Relaxed surfaces of Pd4TlSb12 (Im-3)

Miller indices refer to the conventional cell with roughly a = 9.6 Å. A slab's termination, or an adsorbate's site, needn't be the most stable one. Unless it was free, the lattice is the bulk crystal's, which may come from another functional.

A (110) slab (8 Pd, 24 Sb and 2 Tl atoms), relaxed in RPBE with the first 14 atoms held:
34
Lattice="8.4054 0 0 -2.8018 7.9247 0 0 0 27.0612" pbc="T T F"
Sb 3.868 1.364 10.877
Sb 5.607 3.823 10.877
Pd 1.401 1.981 11.938
Sb 1.735 4.716 11.942
Pd 4.203 5.943 11.938
Sb -1.735 7.17 11.934
Sb 5.6 0.139 12.998
Sb 7.339 2.598 12.998
Sb 0.003 5.941 14.063
Sb 2.805 2.123 14.305
Sb 4.537 4.572 14.305
Tl 0 0 15.369
Pd 4.203 0 15.369
Pd -1.401 3.962 15.369
Sb 1.975 0.408 7.343
Sb 6.149 1.595 7.324
Sb 5.877 5.927 7.343
Tl 3.505 3.465 7.975
Pd 4.321 0.009 8.641
Pd 7.036 3.848 8.641
Sb 0.194 1.692 9.364
Sb 4.073 7.178 9.364
Sb 0.019 5.93 9.739
Sb 1.056 3.398 16.401
Sb 2.752 5.796 16.401
Sb 5.636 1.958 16.783
Sb -1.586 5.239 17.81
Sb 0.135 7.673 17.81
Pd 1.554 1.953 18.535
Pd 4.28 5.808 18.535
Sb 7.589 0.577 18.565
Sb 3.949 3.151 18.96
Sb 0.249 3.978 19.774
Sb 1.936 6.363 19.774

A (110) slab (8 Pd, 24 Sb and 2 Tl atoms), relaxed in RPBE with the first 17 atoms held:
34
Lattice="8.4054 0 0 -2.8018 7.9247 0 0 0 27.0612" pbc="T T F"
Sb 1.975 0.408 6.093
Sb 6.149 1.595 6.074
Sb 5.877 5.927 6.093
Tl 3.505 3.465 6.725
Pd 4.321 0.009 7.391
Pd 7.036 3.848 7.391
Sb 0.194 1.692 8.114
Sb 4.073 7.178 8.114
Sb 0.019 5.93 8.489
Sb 3.868 1.364 9.627
Sb 5.607 3.823 9.627
Pd 1.401 1.981 10.688
Sb 1.735 4.716 10.692
Pd 4.203 5.943 10.688
Sb -1.735 7.17 10.684
Sb 5.6 0.139 11.748
Sb 7.339 2.598 11.748
Sb 0.007 5.938 12.781
Sb 2.881 2.113 12.982
Sb 4.572 4.504 12.982
Pd -1.382 3.925 14.104
Pd 1.443 7.919 14.104
Tl 8.389 0.011 14.364
Sb 1.098 3.372 15.101
Sb 2.791 5.765 15.101
Sb 5.656 1.944 15.538
Sb -1.569 5.226 16.527
Sb 0.153 7.662 16.527
Pd 1.542 1.929 17.245
Pd 4.299 5.828 17.245
Sb 7.51 0.633 17.488
Sb 3.918 3.173 17.638
Sb 0.255 3.965 18.488
Sb 1.951 6.363 18.488

A (110) slab (8 Pd, 24 Sb and 2 Tl atoms), relaxed in RPBE with the first 17 atoms held:
34
Lattice="8.4054 0 0 -2.8018 7.9247 0 0 0 27.0612" pbc="T T F"
Sb 0.249 3.978 6.038
Sb 1.936 6.363 6.038
Sb 3.949 3.151 6.852
Sb 7.589 0.577 7.246
Pd 1.554 1.953 7.276
Pd 4.28 5.808 7.276
Sb -1.586 5.239 8.001
Sb 0.135 7.673 8.001
Sb 5.636 1.958 9.028
Sb 1.056 3.398 9.41
Sb 2.752 5.796 9.41
Tl 0 0 10.442
Pd 4.203 0 10.442
Pd -1.401 3.962 10.442
Sb 2.805 2.123 11.507
Sb 4.537 4.572 11.507
Sb 0.003 5.941 11.748
Sb 5.585 0.172 12.782
Sb 7.303 2.601 12.782
Pd 1.354 1.997 13.813
Pd 4.172 5.982 13.813
Sb 1.711 4.734 13.902
Sb -1.723 7.162 13.905
Sb 3.805 1.436 14.835
Sb 5.518 3.858 14.835
Sb -0.011 5.951 16.088
Sb 0.129 1.733 16.397
Sb 4.012 7.225 16.397
Pd 4.258 0.078 17.099
Pd 6.949 3.884 17.099
Tl 3.448 3.506 17.786
Sb 1.916 0.454 18.414
Sb 6.083 1.642 18.43
Sb 5.814 5.967 18.414

A (110) slab with OH added as an adsorbate (1 H, 1 O, 8 Pd, 24 Sb and 2 Tl atoms), relaxed in RPBE with the first 17 atoms held:
36
Lattice="8.4054 0 0 -2.8018 7.9247 0 0 0 27.0612" pbc="T T F"
Sb 0.249 3.978 6.038
Sb 1.936 6.363 6.038
Sb 3.949 3.151 6.852
Sb 7.589 0.577 7.246
Pd 1.554 1.953 7.276
Pd 4.28 5.808 7.276
Sb -1.586 5.239 8.001
Sb 0.135 7.673 8.001
Sb 5.636 1.958 9.028
Sb 1.056 3.398 9.41
Sb 2.752 5.796 9.41
Tl 0 0 10.442
Pd 4.203 0 10.442
Pd -1.401 3.962 10.442
Sb 2.805 2.123 11.507
Sb 4.537 4.572 11.507
Sb 0.003 5.941 11.748
Sb 5.577 0.18 12.785
Sb 7.292 2.608 12.786
Pd 1.347 2.001 13.815
Pd 4.166 5.985 13.816
Sb 1.699 4.744 13.889
Sb -1.729 7.166 13.912
Sb 3.817 1.437 14.827
Sb 5.523 3.845 14.834
Sb -0.017 5.963 16.081
Sb 0.115 1.749 16.287
Sb 3.966 7.218 16.287
Pd 4.228 0.117 17.117
Pd 6.926 3.885 17.109
Tl 2.833 3.858 18.224
Sb 1.857 0.502 18.348
Sb 5.735 5.984 18.325
Sb 5.793 1.842 18.477
O 4.48 2.714 19.919
H 4.984 3.404 20.388

A (110) slab with OH added as an adsorbate (1 H, 1 O, 8 Pd, 24 Sb and 2 Tl atoms), relaxed in RPBE with the first 17 atoms held:
36
Lattice="8.4054 0 0 -2.8018 7.9247 0 0 0 27.0612" pbc="T T F"
Sb 1.975 0.408 6.093
Sb 6.149 1.595 6.074
Sb 5.877 5.927 6.093
Tl 3.505 3.465 6.725
Pd 4.321 0.009 7.391
Pd 7.036 3.848 7.391
Sb 0.194 1.692 8.114
Sb 4.073 7.178 8.114
Sb 0.019 5.93 8.489
Sb 3.868 1.364 9.627
Sb 5.607 3.823 9.627
Pd 1.401 1.981 10.688
Sb 1.735 4.716 10.692
Pd 4.203 5.943 10.688
Sb -1.735 7.17 10.684
Sb 5.6 0.139 11.748
Sb 7.339 2.598 11.748
Sb 0.012 5.931 12.784
Sb 2.884 2.11 12.976
Sb 4.577 4.5 12.975
Pd -1.382 3.925 14.115
Pd 1.438 7.917 14.11
Tl -2.725 7.873 14.328
Sb 1.089 3.364 15.078
Sb 2.79 5.771 15.068
Sb 5.753 1.867 15.518
Sb 0.169 7.632 16.545
Sb -1.539 5.208 16.554
Pd 4.337 5.825 17.244
Pd 1.546 1.885 17.255
Sb 7.563 0.581 17.496
Sb 3.877 3.197 17.572
Sb 0.292 3.933 18.523
Sb 1.986 6.323 18.506
O 4.773 2.707 19.32
H 4.573 1.781 19.549

A (110) slab with OH added as an adsorbate (1 H, 1 O, 8 Pd, 24 Sb and 2 Tl atoms), relaxed in RPBE with the first 17 atoms held:
36
Lattice="8.4054 0 0 -2.8018 7.9247 0 0 0 27.0612" pbc="T T F"
Sb 1.975 0.408 6.093
Sb 6.149 1.595 6.074
Sb 5.877 5.927 6.093
Tl 3.505 3.465 6.725
Pd 4.321 0.009 7.391
Pd 7.036 3.848 7.391
Sb 0.194 1.692 8.114
Sb 4.073 7.178 8.114
Sb 0.019 5.93 8.489
Sb 3.868 1.364 9.627
Sb 5.607 3.823 9.627
Pd 1.401 1.981 10.688
Sb 1.735 4.716 10.692
Pd 4.203 5.943 10.688
Sb -1.735 7.17 10.684
Sb 5.6 0.139 11.748
Sb 7.339 2.598 11.748
Sb 0.014 5.932 12.783
Sb 2.884 2.111 12.975
Sb 4.575 4.499 12.974
Pd -1.385 3.929 14.111
Pd 1.436 7.919 14.11
Tl -2.732 7.874 14.352
Sb 1.087 3.368 15.074
Sb 2.784 5.773 15.073
Sb 5.751 1.874 15.522
Sb -1.547 5.217 16.545
Sb 0.167 7.638 16.543
Pd 1.543 1.889 17.242
Pd 4.33 5.833 17.241
Sb 7.548 0.601 17.533
Sb 3.893 3.187 17.558
Sb 0.289 3.935 18.499
Sb 1.984 6.333 18.498
H 5.483 2.028 19.146
O 4.72 2.618 19.309

A (110) slab with O2H added as an adsorbate (1 H, 2 O, 8 Pd, 24 Sb and 2 Tl atoms), relaxed in RPBE with the first 17 atoms held:
37
Lattice="8.4054 0 0 -2.8018 7.9247 0 0 0 27.0612" pbc="T T F"
Sb 0.249 3.978 6.038
Sb 1.936 6.363 6.038
Sb 3.949 3.151 6.852
Sb 7.589 0.577 7.246
Pd 1.554 1.953 7.276
Pd 4.28 5.808 7.276
Sb -1.586 5.239 8.001
Sb 0.135 7.673 8.001
Sb 5.636 1.958 9.028
Sb 1.056 3.398 9.41
Sb 2.752 5.796 9.41
Tl 0 0 10.442
Pd 4.203 0 10.442
Pd -1.401 3.962 10.442
Sb 2.805 2.123 11.507
Sb 4.537 4.572 11.507
Sb 0.003 5.941 11.748
Sb 5.578 0.181 12.788
Sb 7.291 2.612 12.79
Pd 1.345 1.993 13.818
Pd 4.175 5.994 13.828
Sb 1.717 4.734 13.858
Sb -1.718 7.156 13.904
Sb 3.826 1.464 14.815
Sb 5.539 3.856 14.836
Sb 0.036 5.939 16.031
Sb 0.092 1.718 16.287
Sb 3.956 7.221 16.316
Pd 4.228 0.116 17.072
Pd 6.981 3.892 17.102
Sb 1.858 0.44 18.329
Sb 5.763 5.997 18.305
Sb 5.456 2.074 18.41
O 3.753 3.26 18.95
Tl 0.871 3.471 19.418
H 4.344 4.592 20.209
O 3.943 3.704 20.363

A (110) slab with O2H added as an adsorbate (1 H, 2 O, 8 Pd, 24 Sb and 2 Tl atoms), relaxed in RPBE with the first 17 atoms held:
37
Lattice="8.4054 0 0 -2.8018 7.9247 0 0 0 27.0612" pbc="T T F"
Sb 1.975 0.408 6.093
Sb 6.149 1.595 6.074
Sb 5.877 5.927 6.093
Tl 3.505 3.465 6.725
Pd 4.321 0.009 7.391
Pd 7.036 3.848 7.391
Sb 0.194 1.692 8.114
Sb 4.073 7.178 8.114
Sb 0.019 5.93 8.489
Sb 3.868 1.364 9.627
Sb 5.607 3.823 9.627
Pd 1.401 1.981 10.688
Sb 1.735 4.716 10.692
Pd 4.203 5.943 10.688
Sb -1.735 7.17 10.684
Sb 5.6 0.139 11.748
Sb 7.339 2.598 11.748
Sb 0.014 5.935 12.784
Sb 2.885 2.108 12.973
Sb 4.581 4.496 12.969
Pd -1.377 3.924 14.112
Pd 1.443 7.922 14.115
Tl -2.736 7.852 14.363
Sb 1.09 3.352 15.072
Sb 2.782 5.762 15.055
Sb 5.754 1.879 15.529
Sb -1.522 5.21 16.551
Sb 0.182 7.635 16.555
Pd 4.351 5.85 17.206
Pd 1.554 1.889 17.258
Sb 7.563 0.605 17.526
Sb 3.864 3.243 17.548
Sb 0.294 3.93 18.526
Sb 2.004 6.306 18.493
O 4.791 3.005 19.387
H 5.341 1.271 19.954
O 4.467 1.711 20.013

A (110) slab with O2H added as an adsorbate (1 H, 2 O, 8 Pd, 24 Sb and 2 Tl atoms), relaxed in RPBE with the first 17 atoms held:
37
Lattice="8.4054 0 0 -2.8018 7.9247 0 0 0 27.0612" pbc="T T F"
Sb 1.975 0.408 6.093
Sb 6.149 1.595 6.074
Sb 5.877 5.927 6.093
Tl 3.505 3.465 6.725
Pd 4.321 0.009 7.391
Pd 7.036 3.848 7.391
Sb 0.194 1.692 8.114
Sb 4.073 7.178 8.114
Sb 0.019 5.93 8.489
Sb 3.868 1.364 9.627
Sb 5.607 3.823 9.627
Pd 1.401 1.981 10.688
Sb 1.735 4.716 10.692
Pd 4.203 5.943 10.688
Sb -1.735 7.17 10.684
Sb 5.6 0.139 11.748
Sb 7.339 2.598 11.748
Sb 0.011 5.939 12.78
Sb 2.883 2.108 12.979
Sb 4.579 4.51 12.982
Pd -1.372 3.934 14.114
Tl -2.752 7.899 14.06
Pd 1.442 7.913 14.115
Sb 1.113 3.368 15.106
Sb 2.804 5.76 15.112
Sb 5.649 1.954 15.503
Sb -1.57 5.236 16.546
Sb 0.16 7.669 16.553
Pd 1.528 1.948 17.287
Pd 4.282 5.852 17.291
Sb 7.595 0.585 17.425
Sb 3.898 3.198 17.606
Sb 0.277 4.014 18.518
Sb 1.939 6.371 18.551
O 6.363 1.462 18.897
O 6.892 1.137 20.24
H 7.363 1.972 20.445
